Relaxed structures from a DFT study of these cases:
- interstitial S in TiAl (P4/mmm)
- a neutral Al vacancy in TiAl (P4/mmm)
- S trapped at a vacancy of Al in TiAl (P4/mmm)
- a neutral Ti vacancy in TiAl (P4/mmm)
- S trapped at a vacancy of Ti in TiAl (P4/mmm)
- S migration by the interstitial mechanism in TiAl (P4/mmm)

They can include metastable forms, forms that only their symmetry keeps from distorting, and reference structures, such as a clean host or a free molecule. Many lattices were held, and may come from another functional. Learned potentials proposed many of the starting structures, and made any amorphous part.

A supercell (48 Al, 1 S and 48 Ti atoms), relaxed in r2SCAN:
97
Lattice="0 11.2465 0 -11.2465 0 0 5.6233 5.6233 12.194" pbc="T T T"
Ti -5.57 2.818 0
Ti -2.864 2.817 0
Ti -8.255 2.991 0
Ti -0.179 2.99 0.002
Ti -5.621 5.626 -0.001
Ti -2.813 5.624 -0.001
Ti -8.429 5.676 0
Ti -0.007 5.675 0
Ti -8.43 8.382 0
Ti -5.623 8.434 -0.001
Ti -2.815 8.432 -0.001
Ti -0.007 8.381 0
Ti -8.256 11.066 0.001
Ti -0.179 11.067 0.002
Ti -5.571 11.241 0
Ti -2.864 11.24 0
Al -6.987 1.406 2.047
Al -1.449 1.405 2.048
Al -9.84 4.259 2.048
Al -4.218 7.029 2.039
Al -9.842 9.797 2.048
Al -4.218 1.406 2.059
Al -6.998 4.249 2.064
Al -4.218 4.23 2.054
Al -1.437 4.247 2.065
Al -9.841 7.028 2.059
Al -7.017 7.028 2.054
Al -1.419 7.029 2.055
Al -6.999 9.81 2.065
Al -4.217 9.828 2.054
Al -1.438 9.809 2.064
Al -9.841 1.405 2.288
Ti -8.413 2.833 4.05
Ti -5.613 2.816 4.093
Ti -2.823 2.816 4.093
Ti -0.02 2.831 4.052
Ti -8.431 5.633 4.093
Ti -5.62 5.626 4.081
Ti -2.817 5.627 4.082
Ti -0.005 5.633 4.093
Ti -8.431 8.424 4.093
Ti -5.62 8.43 4.082
Ti -2.817 8.43 4.082
Ti -0.006 8.424 4.093
Ti -8.415 11.226 4.052
Ti -5.613 11.241 4.093
Ti -2.823 11.241 4.093
Ti -0.022 11.224 4.052
Al -7.03 4.216 6.097
Al -4.22 4.224 6.106
Al -1.405 4.216 6.097
Al 1.407 4.209 6.087
Al -7.022 7.027 6.106
Al -4.218 7.028 6.121
Al -1.414 7.03 6.106
Al 1.405 7.029 6.097
Al -7.03 9.841 6.097
Al -4.216 9.833 6.106
Al -1.406 9.841 6.097
Al 1.404 9.849 6.087
Al -7.038 12.653 6.087
Al -4.218 12.652 6.097
Al -1.398 12.65 6.087
Al 1.406 12.652 6.073
Ti -5.646 5.6 8.14
Ti -2.791 5.601 8.139
Ti 0.011 5.619 8.1
Ti 2.8 5.618 8.1
Ti 0.011 8.44 8.101
Ti 2.801 8.44 8.1
Ti -5.645 8.455 8.139
Ti -2.789 8.457 8.14
Ti -5.628 11.257 8.1
Ti -2.807 11.257 8.1
Ti 0.004 11.251 8.114
Ti 2.807 11.251 8.114
Ti -5.629 14.046 8.1
Ti -2.807 14.047 8.1
Ti 0.005 14.054 8.114
Ti 2.808 14.054 8.115
Al -4.218 7.029 9.9
Al -1.363 7.029 10.145
Al 1.406 7.029 10.135
Al 4.175 7.028 10.145
Al -4.217 9.883 10.145
Al -1.375 9.871 10.129
Al 1.405 9.852 10.14
Al 4.188 9.87 10.129
Al -4.218 12.652 10.135
Al -1.394 12.652 10.14
Al 4.205 12.652 10.14
Al -4.219 15.421 10.145
Al -1.376 15.434 10.129
Al 4.186 15.433 10.13
Al 1.406 15.452 10.14
Al 1.405 12.652 10.156
S -4.217 7.029 12.19

A supercell (47 Al, 1 S and 48 Ti atoms), relaxed in r2SCAN:
96
Lattice="0 11.2465 0 -11.2465 0 0 5.6233 5.6233 12.194" pbc="T T T"
Ti -2.796 2.794 0.076
Ti -0.017 2.796 0.076
Ti -2.799 11.261 0.073
Ti -0.02 11.265 0.081
Al -9.716 1.409 2.032
Al -7.029 1.406 2.032
Al -4.342 1.403 2.031
S -1.391 1.402 2.033
Al -9.829 4.231 2.032
Al -7.03 4.21 2.032
Al -4.23 4.229 2.031
Al -1.405 4.341 2.032
Al -9.849 7.029 2.032
Al -7.031 7.029 2.032
Al -4.212 7.029 2.032
Al -1.408 7.029 2.032
Al -1.409 9.717 2.031
Al -9.829 9.828 2.032
Al -7.03 9.848 2.032
Al -4.232 9.828 2.031
Ti -2.795 2.792 3.985
Ti -0.016 2.796 3.986
Ti -2.797 11.263 3.987
Ti -0.019 11.264 3.984
Ti -8.446 2.813 4.075
Ti -5.612 2.812 4.075
Ti -8.437 5.623 4.071
Ti -5.625 5.622 4.07
Ti -2.815 5.611 4.075
Ti -0.001 5.613 4.075
Ti -8.438 8.435 4.071
Ti -5.626 8.434 4.07
Ti -2.816 8.445 4.075
Ti -0.002 8.446 4.075
Ti -8.447 11.245 4.075
Ti -5.613 11.245 4.075
Al -7.03 4.213 6.094
Al -4.204 4.203 6.088
Al -1.407 4.195 6.084
Al 1.391 4.203 6.089
Al -7.03 7.029 6.093
Al -4.214 7.029 6.094
Al -1.408 7.029 6.095
Al 1.4 7.029 6.094
Al -7.03 9.845 6.094
Al -4.204 9.855 6.089
Al -1.408 9.864 6.084
Al 1.39 9.855 6.088
Al -7.03 12.652 6.095
Al -4.195 12.652 6.084
Al -1.406 12.652 6.081
Al 1.382 12.653 6.084
Ti -5.627 5.626 8.114
Ti -2.816 5.62 8.129
Ti 0.002 5.621 8.128
Ti 2.814 5.627 8.114
Ti -5.627 8.432 8.114
Ti -2.816 8.438 8.129
Ti 0.002 8.439 8.128
Ti 2.813 8.433 8.114
Ti -5.621 11.244 8.129
Ti -2.81 11.25 8.142
Ti -0.003 11.249 8.142
Ti 2.808 11.244 8.128
Ti -5.621 14.062 8.129
Ti -2.81 14.056 8.143
Ti -0.004 14.056 8.143
Ti 2.808 14.062 8.128
Al -4.242 7.029 10.174
Al -1.407 7.029 10.162
Al 1.427 7.029 10.172
Al 4.216 7.029 10.176
Al -4.233 9.826 10.169
Al -1.407 9.836 10.162
Al 1.419 9.826 10.168
Al 4.216 9.818 10.172
Al -4.224 12.652 10.163
Al -1.407 12.652 10.164
Al 1.409 12.652 10.162
Al 4.216 12.652 10.162
Al -4.234 15.479 10.17
Al -1.408 15.469 10.163
Al 1.418 15.478 10.168
Al 4.216 15.487 10.173
Ti -2.824 5.622 12.183
Ti 0.009 5.622 12.182
Ti -2.823 8.436 12.182
Ti 0.011 8.435 12.182
Ti -5.624 11.236 12.182
Ti -2.813 11.247 12.187
Ti -0.001 11.246 12.187
Ti 2.809 11.235 12.182
Ti -5.625 14.069 12.183
Ti -2.814 14.058 12.187
Ti -0.002 14.057 12.187
Ti 2.808 14.068 12.182

A supercell (48 Al, 1 S and 47 Ti atoms), relaxed in r2SCAN:
96
Lattice="0 11.2465 0 -11.2465 0 0 5.6233 5.6233 12.194" pbc="T T T"
Ti -8.752 0 -0.001
Ti -5.624 0 0
Ti -2.495 0 -0.001
Ti -0.001 2.495 -0.001
Ti -8.439 2.807 -0.001
Ti -5.626 2.822 0
Ti -2.808 2.808 0
Ti -8.424 5.621 0
Ti -5.623 5.623 0
Ti -2.823 5.625 0
Ti 0 5.623 0
Ti -8.438 8.438 0
Ti -5.621 8.424 0
Ti -2.808 8.438 0
Ti 0 8.751 -0.001
Al -7.047 1.394 2.008
Al -4.2 1.395 2.008
Al -9.852 4.199 2.008
Al -7.034 4.213 2.029
Al -4.213 4.213 2.028
Al -1.395 4.199 2.008
Al -9.852 7.046 2.008
Al -7.033 7.033 2.028
Al -4.213 7.033 2.029
Al -1.395 7.046 2.008
Al -7.047 9.851 2.008
Al -4.2 9.852 2.008
Al -9.818 1.428 2.139
Al -1.429 1.428 2.139
Al -9.819 9.817 2.139
Al -1.429 9.818 2.139
Ti 0 5.623 4.027
Ti -5.624 11.246 4.027
Ti -8.417 2.83 4.083
Ti -5.625 2.808 4.06
Ti -2.831 2.831 4.081
Ti -0.001 2.811 4.058
Ti -8.439 5.622 4.06
Ti -5.624 5.622 4.083
Ti -2.809 5.623 4.061
Ti -8.416 8.415 4.081
Ti -5.623 8.438 4.06
Ti -2.831 8.416 4.083
Ti 0 8.435 4.058
Ti -8.436 11.245 4.057
Ti -2.812 11.246 4.058
Ti 0 11.246 4.153
Al -7.035 4.212 6.092
Al -4.212 4.211 6.092
Al -1.396 4.227 6.097
Al 1.396 4.228 6.097
Al -7.035 7.035 6.092
Al -4.212 7.035 6.092
Al -1.396 7.019 6.097
Al 1.396 7.019 6.097
Al -1.412 9.835 6.101
Al 1.412 9.835 6.101
Al -7.019 9.85 6.097
Al -4.228 9.85 6.097
Al -7.019 12.642 6.097
Al -4.228 12.642 6.097
Al -1.412 12.658 6.101
Al 1.411 12.657 6.101
Ti -5.624 5.623 8.04
Ti -2.812 5.623 8.137
Ti 2.812 5.624 8.137
Ti -5.624 8.434 8.137
Ti -0.001 8.432 8.133
Ti -2.793 8.454 8.111
Ti 2.792 8.454 8.112
Ti -2.815 11.246 8.133
Ti 0 11.247 8.11
Ti 2.815 11.247 8.133
Ti -2.792 14.038 8.112
Ti 2.793 14.039 8.11
Ti -5.623 14.059 8.137
Ti 0.001 14.062 8.132
Ti 0 5.623 8.166
Ti -5.623 11.246 8.166
Al -4.194 7.052 10.054
Al 4.194 7.052 10.054
Al -4.194 15.44 10.053
Al 4.194 15.44 10.053
Al -1.423 7.018 10.185
Al 1.423 7.018 10.186
Al -4.229 9.823 10.185
Al -1.41 9.836 10.164
Al 1.41 9.836 10.165
Al 4.228 9.823 10.186
Al -4.228 12.669 10.186
Al -1.41 12.656 10.165
Al 1.41 12.656 10.164
Al 4.229 12.67 10.186
Al -1.423 15.474 10.186
Al 1.423 15.475 10.186
S -5.624 5.622 12.187

A supercell (48 Al, 1 S and 47 Ti atoms), relaxed in r2SCAN:
96
Lattice="0 11.2465 0 -11.2465 0 0 5.6233 5.6233 12.194" pbc="T T T"
Ti -8.42 8.419 0.002
Ti -0.048 2.656 0.104
Ti -2.826 2.825 0.059
Ti -2.658 11.293 0.106
Al -9.735 1.383 2.038
Al -7.041 1.405 2.021
Al -4.327 1.425 2.03
Al -9.844 4.205 2.022
Al -7.038 4.214 2.036
Al -4.249 4.247 2.038
Al -1.427 4.325 2.03
Al -9.848 7.022 2.023
Al -7.027 7.026 2.037
Al -4.215 7.036 2.036
Al -1.407 7.039 2.021
Al -1.385 9.734 2.038
Al -9.826 9.825 2.041
Al -7.023 9.846 2.023
Al -4.206 9.842 2.022
S -1.607 1.602 2.172
Ti -2.831 2.829 4.032
Ti -0.029 2.771 3.974
Ti -0.005 5.605 4.05
Ti 0.007 8.453 4.048
Ti -8.455 11.237 4.048
Ti -5.607 11.249 4.05
Ti -2.774 11.274 3.975
Ti -8.446 2.813 4.081
Ti -5.627 2.814 4.074
Ti -8.443 5.616 4.066
Ti -5.629 5.627 4.095
Ti -2.817 5.625 4.074
Ti -8.42 8.418 4.072
Ti -5.618 8.441 4.066
Ti -2.815 8.444 4.081
Ti -0.005 11.249 4.08
Al -7.04 4.206 6.097
Al -4.208 4.206 6.097
Al -1.401 4.207 6.087
Al 1.384 4.206 6.089
Al -7.034 7.033 6.096
Al -4.208 7.038 6.098
Al -1.395 7.027 6.093
Al 1.397 7.021 6.094
Al -7.023 9.847 6.094
Al 1.403 9.842 6.091
Al -4.208 9.861 6.089
Al -1.412 9.856 6.088
Al -7.028 12.639 6.093
Al -4.208 12.646 6.088
Al -1.412 12.658 6.089
Al 1.389 12.657 6.088
Ti -5.623 5.621 8.064
Ti -2.81 5.624 8.14
Ti 0.013 5.624 8.149
Ti 2.824 5.626 8.131
Ti -5.627 8.421 8.131
Ti -2.803 8.45 8.118
Ti 0.004 8.434 8.135
Ti 2.806 8.44 8.117
Ti -5.625 11.232 8.149
Ti -2.818 11.249 8.146
Ti -0.003 11.249 8.116
Ti 2.812 11.242 8.135
Ti -2.799 14.045 8.125
Ti 2.796 14.048 8.117
Ti -5.624 14.055 8.14
Ti -0.004 14.064 8.146
Al -4.217 7.035 10.141
Al -4.209 15.454 10.127
Al 4.209 15.461 10.141
Al -1.402 7.029 10.175
Al 1.439 7.028 10.188
Al 4.22 7.024 10.162
Al -4.239 9.811 10.184
Al -1.41 9.839 10.162
Al 1.411 9.834 10.168
Al 4.217 9.806 10.188
Al -4.227 12.645 10.174
Al 4.216 12.647 10.175
Al -1.407 12.652 10.161
Al 1.405 12.655 10.162
Al -1.4 15.472 10.174
Al 1.435 15.484 10.184
Al -5.552 16.797 12.118
Ti -2.851 5.619 12.181
Ti 0.038 5.628 12.191
Ti -2.82 8.448 12.188
Ti -0.002 8.45 12.189
Ti -2.81 11.245 12.192
Ti 2.795 11.247 12.19
Ti 5.616 11.207 12.191
Ti -0.009 11.253 12.19
Ti -5.621 14.096 12.182
Ti 0 14.055 12.192
Ti 2.797 14.065 12.188
